Relaxed point defects in TiSi5N8 (Pm)

Each is one defect in a periodic cell, named by the atoms that it adds and removes. Nearby atoms may have rearranged, and its site needn't be the most stable one. Unless it was free, the lattice is the bulk crystal's, which may come from another functional.

One N vacancy (N47Si30Ti6, charge -3), loosely relaxed in r2SCAN:
83
Lattice="3.8948 -5.8941 -6.6334 3.9327 -5.8941 6.6558 -7.8275 -5.8941 -0.0225" pbc="T T T"
Si -1.443 -10.325 -5.418
Si 1.605 -7.368 -5.089
N 2.468 -8.842 -4.627
N 2.48 -5.903 -4.637
N -2.911 -13.262 -4.491
N -2.921 -10.316 -4.5
N -0.011 -10.314 -4.422
N -0.013 -7.379 -4.433
Si -3.711 -11.79 -3.962
Si -3.716 -8.847 -3.961
Si 4.123 -8.842 -3.963
Si -0.276 -13.259 -2.703
Si -0.287 -10.298 -2.71
Si -0.29 -7.344 -2.715
Si -0.09 -4.425 -2.59
N -3.8 -11.783 -2.265
N 4.028 -8.852 -2.254
N -3.805 -8.845 -2.263
N -3.81 -5.893 -2.277
N -1.074 -14.741 -2.211
N -1.072 -11.783 -2.205
N -1.094 -8.831 -2.223
N -1.099 -5.891 -2.225
N 1.25 -7.267 -2.061
N 1.28 -13.26 -2.013
N 1.267 -10.258 -2.029
Ti -5.641 -9.097 -1.591
Ti 2.179 -5.609 -1.594
Ti 2.257 -11.741 -1.517
Ti 2.234 -8.715 -1.528
Si -2.494 -11.784 -1.186
Si 5.35 -11.792 -1.158
Si -2.495 -8.838 -1.186
Si 5.347 -8.843 -1.16
Si -2.475 -5.893 -1.195
N -2.431 -13.262 -0.213
N 5.377 -13.266 -0.189
N -2.424 -10.312 -0.205
N 5.386 -10.32 -0.184
N -2.441 -7.365 -0.204
N -2.454 -4.423 -0.208
N -5.299 -8.828 0.336
N -5.342 -5.901 0.342
N 2.514 -5.899 0.338
N 2.489 -14.742 0.351
N 2.506 -11.776 0.373
N 2.491 -8.845 0.371
Si 2.495 -13.265 1.239
Si -5.322 -7.384 1.21
Si 2.502 -7.347 1.211
Si 2.483 -4.421 1.176
Si 2.521 -10.303 1.284
Si -2.293 -13.265 1.542
Si -2.298 -10.317 1.545
Si -2.291 -7.365 1.542
Si -2.291 -4.419 1.539
Si 5.545 -10.313 1.587
N -1.411 -14.728 1.991
N -1.43 -11.791 2.011
N -1.432 -8.84 2.025
N -1.431 -5.89 2.018
N 1.01 -13.264 2.15
N 1.002 -10.316 2.147
N -3.907 -10.315 2.204
N -3.895 -7.357 2.227
N 1.013 -7.364 2.153
N 3.919 -7.362 2.218
N 1.014 -4.42 2.154
N 3.95 -10.314 2.271
Si 0.219 -11.789 2.672
Si 0.227 -8.841 2.664
Si 0.226 -5.888 2.663
Si -4.182 -10.332 3.902
Si 3.632 -7.395 3.923
N 2.836 -8.852 4.428
N 0.131 -8.841 4.379
N 0.125 -5.895 4.382
N 2.83 -5.904 4.421
N -2.663 -13.368 4.564
N -2.632 -10.379 4.602
Ti -1.666 -11.929 5.095
Ti -1.637 -8.889 5.093
Si 1.47 -8.85 5.465

One N vacancy (N47Si30Ti6, charge +1), loosely relaxed in r2SCAN:
83
Lattice="3.8948 -5.8941 -6.6334 3.9327 -5.8941 6.6558 -7.8275 -5.8941 -0.0225" pbc="T T T"
Si -1.442 -10.316 -5.423
Si 1.601 -7.376 -5.067
N 2.46 -8.845 -4.59
N -2.924 -13.263 -4.5
N -2.923 -10.317 -4.476
N 2.439 -5.888 -4.548
N -0.023 -10.32 -4.417
N -0.02 -7.376 -4.417
Si -3.715 -11.796 -3.981
Si -3.717 -8.838 -3.982
Si 4.116 -8.848 -3.969
Si -0.311 -13.265 -2.733
Si -0.315 -10.318 -2.714
Si -0.298 -7.385 -2.72
Si -0.194 -4.416 -2.671
N -3.744 -5.896 -2.272
N -1.077 -14.744 -2.217
N -3.862 -11.789 -2.245
N -1.122 -11.793 -2.231
N -3.869 -8.856 -2.245
N -1.119 -8.836 -2.216
N 4.041 -8.847 -2.245
N 1.258 -13.257 -2.05
N 1.29 -7.374 -2.08
N -0.989 -5.881 -2.136
N 1.245 -10.305 -2.015
Ti -5.662 -8.9 -1.644
Ti 2.174 -5.848 -1.621
Ti 2.255 -11.785 -1.532
Ti 2.286 -8.843 -1.537
Si -2.49 -11.794 -1.16
Si -2.499 -8.838 -1.156
Si 5.362 -11.792 -1.141
Si 5.371 -8.847 -1.145
Si -2.436 -5.883 -1.145
N -2.441 -13.267 -0.201
N 5.404 -13.256 -0.164
N -2.462 -10.316 -0.206
N 5.402 -10.318 -0.174
N -2.452 -7.368 -0.199
N -2.429 -4.417 -0.185
N -5.409 -8.847 0.24
N 2.486 -14.741 0.33
N 2.517 -8.848 0.349
N -5.349 -5.891 0.303
N 2.428 -5.882 0.261
N 2.517 -11.784 0.358
Si 2.498 -13.27 1.232
Si -5.351 -7.371 1.186
Si 2.481 -7.358 1.207
Si 2.486 -4.418 1.204
Si 2.514 -10.314 1.263
Si -2.295 -13.253 1.549
Si -2.285 -10.312 1.547
Si 5.549 -10.314 1.566
Si -2.293 -7.37 1.554
Si -2.293 -4.423 1.566
N -1.424 -11.785 2.022
N -1.428 -8.842 2.033
N -1.438 -5.898 2.037
N -1.451 -14.737 2.066
N 1.019 -4.424 2.149
N 1.02 -13.268 2.168
N -3.921 -10.314 2.181
N 1.026 -10.311 2.159
N -3.927 -7.389 2.189
N 1.021 -7.361 2.154
N 3.903 -7.334 2.21
N 3.955 -10.307 2.27
Si 0.233 -11.783 2.656
Si 0.232 -8.838 2.665
Si 0.218 -5.894 2.671
Si -4.185 -10.315 3.898
Si 3.645 -7.349 3.917
N 0.173 -8.832 4.392
N 0.131 -5.888 4.396
N 2.859 -5.896 4.446
N -2.582 -13.264 4.509
N 2.94 -8.845 4.512
N -2.603 -10.327 4.557
Ti -1.584 -11.794 5.065
Ti -1.619 -8.838 5.068
Si 1.492 -8.842 5.511

One N vacancy (N47Si30Ti6, charge -1, atomic moments summing to 1.6 μB), loosely relaxed in r2SCAN:
83
Lattice="3.8948 -5.8941 -6.6334 3.9327 -5.8941 6.6558 -7.8275 -5.8941 -0.0225" pbc="T T T"
Si -1.437 -10.326 -5.425
Si 1.603 -7.369 -5.078
N 2.464 -8.842 -4.609
N 2.466 -5.893 -4.596
N -2.913 -13.267 -4.496
N -2.917 -10.317 -4.5
N -0.014 -10.317 -4.42
N -0.017 -7.375 -4.425
Si -3.704 -11.793 -3.976
Si -3.709 -8.843 -3.976
Si 4.118 -8.844 -3.962
Si -0.295 -13.261 -2.721
Si -0.298 -10.302 -2.713
Si -0.296 -7.355 -2.713
Si -0.144 -4.421 -2.639
N -3.811 -11.787 -2.262
N -3.822 -8.848 -2.262
N -3.795 -5.892 -2.274
N -1.077 -14.741 -2.212
N -1.084 -11.785 -2.212
N -1.1 -8.832 -2.22
N 4.027 -8.847 -2.244
N -1.069 -5.882 -2.197
N 1.26 -7.296 -2.056
N 1.27 -13.258 -2.033
N 1.265 -10.273 -2.027
Ti -5.636 -9.051 -1.618
Ti 2.199 -5.682 -1.606
Ti 2.255 -11.762 -1.529
Ti 2.252 -8.759 -1.54
Si -2.485 -11.788 -1.173
Si -2.494 -8.839 -1.175
Si 5.356 -8.843 -1.15
Si -2.465 -5.888 -1.175
Si 5.356 -11.794 -1.148
N -2.435 -13.265 -0.204
N 5.387 -13.262 -0.176
N -2.438 -10.313 -0.204
N 5.39 -10.319 -0.183
N -2.448 -7.367 -0.204
N -2.447 -4.42 -0.2
N 2.494 -14.741 0.337
N -5.348 -8.85 0.299
N -5.338 -5.904 0.316
N 2.476 -5.883 0.313
N 2.509 -11.779 0.356
N 2.501 -8.839 0.351
Si 2.499 -13.265 1.235
Si -5.333 -7.387 1.194
Si 2.493 -7.346 1.211
Si 2.492 -4.422 1.213
Si 2.517 -10.304 1.268
Si -2.291 -10.316 1.546
Si -2.292 -7.368 1.545
Si -2.291 -4.42 1.549
Si -2.295 -13.262 1.551
Si 5.548 -10.315 1.569
N -1.429 -14.738 2.031
N -1.429 -11.79 2.022
N -1.433 -8.841 2.03
N -1.435 -5.893 2.026
N 1.012 -10.312 2.149
N 1.017 -13.264 2.154
N -3.908 -10.313 2.206
N -3.91 -7.372 2.208
N 1.016 -7.363 2.155
N 3.911 -7.352 2.219
N 1.017 -4.423 2.164
N 3.95 -10.31 2.259
Si 0.225 -11.786 2.665
Si 0.226 -8.839 2.663
Si 0.22 -5.893 2.668
Si -4.186 -10.327 3.909
Si 3.637 -7.381 3.928
N 0.139 -8.836 4.387
N 0.123 -5.897 4.393
N 2.841 -5.902 4.434
N 2.864 -8.851 4.457
N -2.634 -13.338 4.559
N -2.621 -10.358 4.594
Ti -1.641 -11.877 5.078
Ti -1.633 -8.863 5.082
Si 1.475 -8.846 5.485

One N vacancy (N47Si30Ti6, charge -2, atomic moments summing to 0.7 μB), loosely relaxed in r2SCAN:
83
Lattice="3.8948 -5.8941 -6.6334 3.9327 -5.8941 6.6558 -7.8275 -5.8941 -0.0225" pbc="T T T"
Si -1.437 -10.326 -5.423
Si 1.601 -7.367 -5.086
N 2.466 -8.839 -4.62
N 2.472 -5.895 -4.616
N -2.914 -13.262 -4.494
N -2.917 -10.315 -4.503
N -0.011 -10.315 -4.422
N -0.018 -7.374 -4.434
Si -3.707 -11.788 -3.971
Si -3.712 -8.845 -3.973
Si 4.119 -8.84 -3.962
Si -0.281 -13.261 -2.71
Si -0.288 -10.298 -2.713
Si -0.3 -7.346 -2.72
Si -0.119 -4.425 -2.626
N -3.792 -11.787 -2.265
N -3.802 -8.843 -2.268
N 4.024 -8.846 -2.25
N -3.809 -5.896 -2.278
N -1.075 -14.741 -2.213
N -1.07 -11.783 -2.206
N -1.096 -8.832 -2.226
N -1.094 -5.883 -2.219
N 1.24 -7.272 -2.059
N 1.278 -13.262 -2.021
N 1.271 -10.261 -2.032
Ti -5.601 -9.05 -1.569
Ti 2.221 -5.658 -1.573
Ti 2.253 -11.751 -1.526
Ti 2.235 -8.722 -1.538
Si -2.479 -11.786 -1.177
Si 5.349 -11.791 -1.157
Si -2.486 -8.837 -1.182
Si 5.349 -8.844 -1.16
Si -2.476 -5.891 -1.191
N -2.431 -13.266 -0.209
N 5.382 -13.263 -0.186
N -2.43 -10.311 -0.204
N 5.387 -10.319 -0.187
N -2.443 -7.365 -0.204
N -2.452 -4.424 -0.206
N 2.493 -14.742 0.344
N -5.317 -8.839 0.335
N -5.341 -5.904 0.333
N 2.496 -5.888 0.338
N 2.505 -11.776 0.358
N 2.489 -8.84 0.359
Si 2.496 -13.263 1.231
Si -5.326 -7.38 1.211
Si 2.495 -7.35 1.214
Si 2.494 -4.421 1.214
Si 2.515 -10.304 1.27
Si -2.295 -13.264 1.547
Si -2.294 -10.319 1.547
Si -2.289 -7.367 1.543
Si -2.291 -4.417 1.541
Si 5.545 -10.315 1.569
N -1.423 -14.737 2.011
N -1.43 -11.792 2.018
N -1.433 -8.842 2.027
N -1.432 -5.89 2.019
N 1.013 -13.266 2.146
N 1.004 -10.316 2.146
N -3.904 -10.315 2.214
N -3.899 -7.362 2.22
N 1.012 -7.364 2.154
N 3.912 -7.361 2.216
N 1.014 -4.42 2.16
N 3.948 -10.311 2.256
Si 0.222 -11.79 2.668
Si 0.225 -8.842 2.664
Si 0.221 -5.891 2.666
Si -4.182 -10.333 3.915
Si 3.626 -7.393 3.922
N 2.841 -8.857 4.437
N 0.132 -8.84 4.382
N 0.12 -5.896 4.385
N 2.828 -5.906 4.422
N -2.665 -13.363 4.563
N -2.627 -10.375 4.607
Ti -1.662 -11.922 5.089
Ti -1.635 -8.882 5.089
Si 1.469 -8.85 5.474

One Ti vacancy (N48Si30Ti5, charge -4), loosely relaxed in r2SCAN:
83
Lattice="3.8948 -5.8941 -6.6334 3.9327 -5.8941 6.6558 -7.8275 -5.8941 -0.0225" pbc="T T T"
Si -1.443 -10.326 -5.404
Si 1.602 -7.355 -5.074
N 2.475 -8.842 -4.654
N 2.483 -5.896 -4.697
N -2.934 -13.261 -4.524
N -2.934 -10.314 -4.541
N -0.009 -10.309 -4.411
N -0.031 -7.365 -4.45
Si -3.715 -8.855 -3.994
Si 4.123 -8.835 -3.967
Si -3.748 -11.789 -3.909
Si -0.287 -13.237 -2.695
Si -0.262 -10.287 -2.682
Si -0.242 -7.348 -2.709
Si -0.25 -4.451 -2.708
N -3.788 -11.766 -2.282
N -3.786 -8.807 -2.296
N 4.05 -8.847 -2.267
N -3.82 -5.897 -2.275
N -1.132 -5.902 -2.256
N -1.054 -14.73 -2.186
N -1.032 -11.769 -2.157
N -1.089 -8.829 -2.224
N 1.289 -7.301 -2.135
N 1.262 -4.475 -2.089
N 1.294 -13.242 -2.04
N 1.307 -10.213 -2.03
Ti 2.252 -11.708 -1.55
Ti -5.571 -9.077 -1.548
Ti 2.266 -8.593 -1.535
Si -2.565 -11.778 -1.211
Si 5.356 -11.79 -1.151
Si -2.483 -8.847 -1.197
Si 5.341 -8.829 -1.16
Si -2.477 -5.904 -1.192
N -2.43 -13.263 -0.205
N 5.365 -13.272 -0.192
N -2.426 -10.298 -0.201
N 5.373 -10.313 -0.193
N -2.448 -7.367 -0.205
N -2.463 -4.432 -0.209
N 2.496 -14.738 0.343
N 2.47 -11.767 0.337
N -5.305 -5.911 0.339
N -5.316 -8.871 0.365
N 2.47 -8.808 0.384
N 2.547 -5.899 0.383
Si 2.49 -13.248 1.227
Si 2.489 -10.276 1.23
Si -5.344 -7.405 1.223
Si 2.506 -7.299 1.219
Si 2.502 -4.492 1.209
Si -2.3 -13.274 1.536
Si -2.304 -10.315 1.537
Si -2.298 -7.365 1.545
Si -2.29 -4.412 1.545
Si 5.532 -10.329 1.577
N -1.421 -14.742 1.989
N -1.439 -11.791 2.02
N -1.436 -8.837 2.029
N -1.436 -5.89 2.022
N 0.996 -13.259 2.121
N -3.888 -10.29 2.242
N 0.994 -10.317 2.151
N 3.905 -10.33 2.215
N -3.906 -7.355 2.228
N 1.008 -7.37 2.189
N 1.013 -4.419 2.175
N 3.943 -7.4 2.267
Si 0.208 -11.793 2.662
Si 0.22 -8.835 2.664
Si 0.232 -5.888 2.663
Si -4.178 -10.321 3.923
Si 3.668 -7.413 3.958
N 0.115 -8.863 4.389
N 2.816 -8.862 4.425
N 0.129 -5.902 4.389
N 2.862 -5.911 4.453
N -2.625 -10.358 4.636
N -2.628 -13.354 4.669
Ti -1.645 -11.875 5.118
Ti -1.641 -8.852 5.095
Si 1.456 -8.85 5.477

One Ti vacancy (N48Si30Ti5, charge -3, atomic moments summing to 0.7 μB), loosely relaxed in r2SCAN:
83
Lattice="3.8948 -5.8941 -6.6334 3.9327 -5.8941 6.6558 -7.8275 -5.8941 -0.0225" pbc="T T T"
Si -1.432 -10.328 -5.41
Si 1.593 -7.361 -5.085
N 2.472 -8.84 -4.656
N 2.473 -5.894 -4.698
N -2.93 -13.254 -4.527
N -2.929 -10.326 -4.531
N -0.006 -10.309 -4.414
N -0.029 -7.365 -4.445
Si -3.751 -11.794 -3.988
Si -3.718 -8.86 -3.999
Si 4.118 -8.83 -3.979
Si -0.279 -13.242 -2.701
Si -0.257 -10.28 -2.69
Si -0.242 -7.339 -2.706
Si -0.254 -4.452 -2.706
N -3.784 -11.77 -2.288
N -3.78 -8.91 -2.297
N 4.061 -8.746 -2.273
N -3.824 -5.926 -2.274
N -1.135 -5.9 -2.256
N -1.051 -14.731 -2.186
N -1.038 -11.767 -2.169
N -1.084 -8.825 -2.225
N 1.282 -7.298 -2.103
N 1.255 -4.483 -2.067
N 1.293 -13.241 -2.039
N 1.305 -10.219 -2.03
Ti 2.252 -11.711 -1.542
Ti -5.585 -9.073 -1.54
Ti 2.254 -8.604 -1.528
Si -2.501 -11.781 -1.172
Si 5.354 -11.787 -1.154
Si -2.472 -8.85 -1.195
Si 5.353 -8.825 -1.16
Si -2.479 -5.906 -1.192
N -2.434 -13.259 -0.202
N 5.36 -13.269 -0.196
N -2.431 -10.305 -0.2
N 5.367 -10.306 -0.198
N -2.454 -7.374 -0.211
N -2.467 -4.432 -0.214
N 2.489 -14.741 0.348
N 2.469 -11.771 0.344
N -5.31 -5.91 0.335
N -5.322 -8.868 0.37
N 2.47 -8.808 0.386
N 2.559 -5.893 0.39
Si 2.489 -13.251 1.233
Si 2.486 -10.278 1.233
Si -5.331 -7.401 1.217
Si 2.499 -7.303 1.222
Si 2.502 -4.483 1.219
Si -2.303 -10.315 1.55
Si -2.295 -7.366 1.54
Si -2.289 -4.416 1.538
Si -2.304 -13.271 1.55
Si 5.521 -10.321 1.571
N -1.423 -14.742 1.987
N -1.436 -11.792 2.018
N -1.434 -8.838 2.019
N -1.434 -5.891 2.014
N 0.996 -13.267 2.136
N -3.888 -10.289 2.243
N 0.994 -10.318 2.159
N 3.905 -10.326 2.219
N -3.902 -7.355 2.226
N 1.005 -7.364 2.189
N 1.01 -4.413 2.181
N 3.938 -7.397 2.264
Si 0.211 -11.795 2.664
Si 0.219 -8.834 2.664
Si 0.226 -5.885 2.664
Si -4.176 -10.325 3.926
Si 3.663 -7.412 3.957
N 0.111 -8.858 4.389
N 2.818 -8.862 4.425
N 0.127 -5.874 4.389
N 2.861 -5.911 4.454
N -2.621 -10.357 4.63
N -2.626 -13.357 4.655
Ti -1.65 -11.876 5.113
Ti -1.643 -8.852 5.098
Si 1.455 -8.849 5.473

One Si vacancy (N48Si29Ti6, charge -4), loosely relaxed in r2SCAN:
83
Lattice="3.8948 -5.8941 -6.6334 3.9327 -5.8941 6.6558 -7.8275 -5.8941 -0.0225" pbc="T T T"
Si -1.429 -10.311 -5.369
Si 1.612 -7.431 -4.989
N -3.03 -10.315 -4.564
N 2.412 -5.864 -4.555
N -2.871 -13.243 -4.484
N -0.048 -7.348 -4.43
N -0.191 -10.331 -4.337
N 2.495 -8.573 -4.124
Si -3.751 -11.798 -4.007
Si -3.72 -8.835 -4
Si 4.137 -8.821 -3.919
Si -0.364 -4.412 -2.773
Si -0.304 -13.262 -2.685
Si -0.345 -10.319 -2.734
Si -0.363 -7.364 -2.737
N -3.83 -11.818 -2.274
N -3.809 -8.836 -2.264
N -3.83 -5.936 -2.31
N -1.153 -5.889 -2.301
N -1.052 -14.761 -2.188
N 4.144 -8.902 -2.205
N -1.115 -8.822 -2.154
N -1.103 -11.817 -2.142
N 1.205 -10.329 -1.977
N 1.148 -7.303 -1.953
N 1.2 -4.398 -2.049
N 1.211 -13.313 -1.939
Ti 2.313 -11.81 -1.851
Ti 2.26 -8.821 -1.888
Ti -5.58 -8.848 -1.566
Ti 2.21 -5.879 -1.565
Si -2.504 -11.802 -1.169
Si -2.49 -5.82 -1.161
Si 5.451 -11.816 -1.073
Si 5.404 -8.876 -1.107
Si -2.486 -8.801 -1.129
N -2.462 -4.399 -0.349
N -2.436 -13.278 -0.194
N -2.499 -10.319 -0.211
N -2.447 -7.319 -0.161
N 5.473 -13.294 -0.122
N 5.488 -10.325 -0.136
N 2.517 -11.801 0.21
N 2.527 -8.837 0.183
N 2.463 -14.74 0.339
N -5.318 -8.83 0.323
N -5.36 -5.897 0.31
N 2.519 -5.88 0.314
Si 2.497 -10.312 1.081
Si 2.526 -7.412 1.138
Si 2.503 -13.235 1.169
Si -5.296 -7.345 1.233
Si 2.49 -4.422 1.235
Si -2.285 -13.254 1.543
Si -2.291 -10.316 1.528
Si 5.531 -10.307 1.6
Si -2.256 -7.309 1.631
N -1.428 -11.786 1.987
N -1.425 -8.885 1.971
N -1.456 -14.71 2.059
N 1.007 -13.257 2.116
N 1.027 -10.315 2.093
N 1.095 -7.394 2.111
N 1.014 -4.424 2.14
N -3.908 -10.326 2.209
N 3.887 -10.289 2.178
N -3.902 -7.397 2.249
N 3.927 -7.35 2.191
N -1.361 -6.177 2.492
Si 0.23 -11.78 2.633
Si 0.224 -8.826 2.618
Si 0.278 -5.943 2.715
Si -4.157 -10.316 3.916
Si 3.642 -7.368 3.892
N 0.124 -8.756 4.338
N 2.828 -8.805 4.365
N 0.307 -5.879 4.436
N 2.925 -5.897 4.474
N -2.619 -13.279 4.553
N -2.588 -10.322 4.555
Ti -1.623 -11.799 5.094
Ti -1.604 -8.847 5.105
Si 1.468 -8.874 5.486

One Si vacancy (N48Si29Ti6, charge -3, atomic moments summing to 0.7 μB), loosely relaxed in r2SCAN:
83
Lattice="3.8948 -5.8941 -6.6334 3.9327 -5.8941 6.6558 -7.8275 -5.8941 -0.0225" pbc="T T T"
Si -1.512 -10.314 -5.425
Si 1.625 -7.441 -5
N 2.405 -5.871 -4.559
N -2.88 -13.247 -4.483
N -3.032 -10.318 -4.545
N -0.048 -7.43 -4.427
N -0.217 -10.346 -4.333
N 2.488 -8.592 -4.13
Si -3.766 -11.81 -4
Si -3.735 -8.828 -3.994
Si 4.133 -8.831 -3.921
Si -0.367 -4.409 -2.77
Si -0.295 -13.268 -2.686
Si -0.355 -7.353 -2.728
Si -0.339 -10.308 -2.644
N -3.837 -11.817 -2.272
N -3.811 -8.837 -2.263
N -3.825 -5.936 -2.309
N -1.153 -5.888 -2.303
N -1.048 -14.758 -2.197
N -1.115 -11.809 -2.185
N 4.148 -8.899 -2.205
N -1.123 -8.817 -2.175
N 1.2 -4.395 -2.052
N 1.216 -10.324 -1.974
N 1.214 -13.311 -1.934
Ti 2.277 -8.811 -1.86
N 1.153 -7.307 -1.948
Ti 2.328 -11.816 -1.85
Ti -5.585 -8.846 -1.567
Ti 2.205 -5.873 -1.556
Si -2.512 -11.799 -1.173
Si -2.488 -5.813 -1.158
Si 5.456 -11.815 -1.074
Si 5.412 -8.874 -1.109
Si -2.496 -8.799 -1.129
N -2.478 -4.398 -0.329
N -2.416 -13.269 -0.204
N -2.485 -10.317 -0.218
N -2.44 -7.318 -0.167
N 5.47 -13.297 -0.127
N 5.491 -10.324 -0.14
N 2.523 -11.804 0.213
N 2.533 -8.839 0.187
N 2.471 -14.741 0.348
N -5.312 -8.832 0.322
N -5.355 -5.902 0.323
N 2.526 -5.88 0.316
Si 2.499 -10.315 1.087
Si 2.528 -7.41 1.142
Si 2.493 -13.23 1.173
Si -5.31 -7.359 1.232
Si 2.493 -4.423 1.237
Si -2.281 -13.251 1.539
Si -2.286 -10.313 1.526
Si 5.528 -10.31 1.595
Si -2.241 -7.303 1.624
N -1.428 -11.784 1.99
N -1.427 -8.879 1.977
N -1.459 -14.714 2.055
N 1.004 -13.26 2.116
N 1.026 -10.315 2.091
N 1.093 -7.393 2.108
N 1.017 -4.425 2.14
N -3.902 -10.309 2.205
N 3.888 -10.308 2.182
N 3.932 -7.352 2.188
N -3.902 -7.331 2.244
N -1.365 -6.164 2.494
Si 0.229 -11.777 2.632
Si 0.228 -8.826 2.615
Si 0.281 -5.941 2.711
Si -4.155 -10.317 3.911
Si 3.642 -7.366 3.889
N 0.129 -8.759 4.338
N 2.828 -8.803 4.366
N 0.31 -5.882 4.434
N 2.928 -5.894 4.471
N -2.618 -13.271 4.554
N -2.584 -10.321 4.555
Ti -1.615 -11.797 5.084
Ti -1.595 -8.848 5.091
Si 1.472 -8.879 5.489

One interstitial N atom (N49Si30Ti6, charge +3), loosely relaxed in r2SCAN:
85
Lattice="3.8948 -5.8941 -6.6334 3.9327 -5.8941 6.6558 -7.8275 -5.8941 -0.0225" pbc="T T T"
Si -1.437 -10.375 -5.468
Si 1.599 -7.396 -5.081
N -2.916 -10.39 -4.555
N 2.45 -8.875 -4.618
N 2.436 -5.909 -4.581
N -0.024 -10.383 -4.468
N -0.016 -7.385 -4.423
N 4.867 -7.399 -4.442
Si -3.739 -11.819 -3.985
Si -3.69 -8.918 -4.047
Si 4.087 -8.886 -3.955
Si -0.236 -10.355 -2.758
Si -0.488 -4.4 -2.817
Si -0.299 -13.257 -2.68
Si -0.24 -7.336 -2.731
N -3.794 -11.778 -2.252
N -3.577 -8.97 -2.288
N -1.124 -14.728 -2.224
N -1.077 -11.78 -2.211
N 3.993 -8.867 -2.23
N -0.902 -8.843 -2.173
N -3.923 -6.096 -2.199
N -1.125 -5.897 -2.215
N 1.342 -10.309 -2.138
N 1.321 -7.185 -2.065
N 1.116 -4.158 -2.077
N 1.27 -13.224 -2.03
N 1.648 -3.018 -1.897
Ti 2.305 -11.765 -1.552
Ti 2.223 -8.775 -1.582
Ti 2.298 -5.72 -1.551
Si -2.446 -11.825 -1.157
Ti -4.608 -8.015 -1.156
Si -2.493 -5.922 -1.155
Si 5.359 -11.818 -1.13
Si -2.229 -8.961 -1.15
Si 5.329 -8.865 -1.139
N -2.442 -13.289 -0.195
N 5.371 -13.29 -0.174
N -2.354 -10.379 -0.166
N 5.379 -10.342 -0.186
N -2.558 -7.459 -0.222
N -2.486 -4.46 -0.216
N -5.391 -6.009 0.213
N 2.497 -14.77 0.346
N 2.477 -11.826 0.336
N 2.435 -8.875 0.307
N 2.48 -5.895 0.312
N -5.257 -8.834 0.403
Si 2.496 -13.292 1.24
Si 2.454 -10.351 1.199
Si 2.464 -7.397 1.184
Si 2.496 -4.443 1.248
Si -5.373 -7.392 1.332
Si -2.296 -13.314 1.545
Si -2.289 -4.457 1.537
Si -2.292 -10.355 1.583
Si 5.527 -10.344 1.554
Si -2.31 -7.404 1.589
N -1.428 -14.777 2.032
N -1.443 -8.872 2.02
N -1.419 -5.937 1.973
N 1.01 -13.308 2.166
N -1.491 -11.844 2.152
N -3.916 -10.358 2.213
N 1.005 -10.378 2.211
N 3.886 -10.328 2.201
N 1.024 -7.409 2.16
N 3.893 -7.404 2.198
N 1.017 -4.447 2.158
N -3.918 -7.352 2.25
Si 0.222 -5.932 2.646
Si 0.2 -11.861 2.681
Si 0.205 -8.877 2.666
Si 3.478 -7.411 3.845
Si -4.256 -10.29 3.888
N 0.081 -8.92 4.387
N 2.723 -8.842 4.402
N 0.171 -5.947 4.37
N 2.913 -5.919 4.489
N -2.703 -13.587 4.566
N -2.69 -10.23 4.573
Ti -1.859 -11.745 4.981
Ti -1.646 -8.792 5.115
Si 1.383 -8.863 5.51

One interstitial N atom (N49Si30Ti6, charge -3), loosely relaxed in r2SCAN:
85
Lattice="3.8948 -5.8941 -6.6334 3.9327 -5.8941 6.6558 -7.8275 -5.8941 -0.0225" pbc="T T T"
Si -1.451 -10.313 -5.412
Si 1.581 -7.378 -4.778
N 2.536 -8.911 -4.711
N 2.542 -5.846 -4.711
N -2.905 -10.305 -4.452
N -0.155 -7.408 -4.496
N -2.909 -13.26 -4.441
N -0.011 -10.315 -4.433
Si -3.743 -8.843 -3.972
Si -3.73 -11.781 -3.94
Si 4.107 -8.86 -3.932
Si -0.231 -7.373 -2.762
N 1.491 -7.361 -2.85
Si -0.33 -13.249 -2.689
Si -0.32 -10.312 -2.722
Si -0.306 -4.435 -2.682
N -3.813 -5.912 -2.268
N -1.117 -14.73 -2.185
N -3.868 -11.779 -2.233
N -1.139 -11.776 -2.22
N -3.805 -8.83 -2.249
N -1.073 -8.822 -2.21
N 3.961 -8.841 -2.223
N -1.077 -5.928 -2.201
N 1.236 -13.237 -2.012
N 1.215 -10.307 -2.026
N 1.201 -4.416 -1.925
Ti 2.251 -11.741 -1.541
Ti -5.582 -8.874 -1.521
Ti 2.113 -8.729 -1.484
Ti 2.114 -6.007 -1.466
Si -2.542 -11.781 -1.158
Si -2.457 -8.833 -1.165
Si -2.469 -5.912 -1.174
Si 5.354 -11.829 -1.089
Si 5.279 -8.842 -1.138
N 1.164 -7.366 -0.467
N -2.434 -13.256 -0.202
N -2.42 -10.295 -0.185
N 5.376 -10.318 -0.179
N -2.461 -7.371 -0.184
N -2.467 -4.449 -0.211
N 5.366 -13.275 -0.11
N 2.416 -14.767 0.311
N 2.439 -11.809 0.337
N -5.358 -5.896 0.335
N 2.737 -8.978 0.362
N -5.325 -8.802 0.364
N 2.754 -5.761 0.369
Si 2.299 -7.371 0.954
Si 2.411 -13.286 1.19
Si 2.557 -10.358 1.263
Si -5.342 -7.349 1.257
Si 2.555 -4.39 1.277
Si -2.268 -4.431 1.533
Si -2.362 -13.263 1.555
Si -2.291 -10.302 1.57
Si 5.556 -10.326 1.562
Si -2.281 -7.365 1.568
N -1.454 -14.733 2.033
N -1.457 -11.782 2.04
N -1.413 -5.903 2.035
N 0.948 -13.269 2.13
N -1.419 -8.836 2.057
N 1.029 -10.323 2.167
N 1.051 -7.372 2.236
N 3.863 -7.371 2.192
N -3.905 -7.339 2.24
N 1.059 -4.43 2.197
N 3.96 -10.406 2.29
N -3.877 -10.233 2.283
Si 0.199 -11.789 2.66
Si 0.255 -8.836 2.69
Si 0.254 -5.904 2.696
Si 3.592 -7.381 3.868
Si -4.217 -10.312 3.962
N 0.126 -8.861 4.412
N 2.811 -8.851 4.437
N 0.131 -5.912 4.415
N 2.837 -5.904 4.464
N -2.658 -13.294 4.585
N -2.65 -10.333 4.642
Ti -1.657 -11.82 5.096
Ti -1.648 -8.835 5.064
Si 1.458 -8.819 5.538
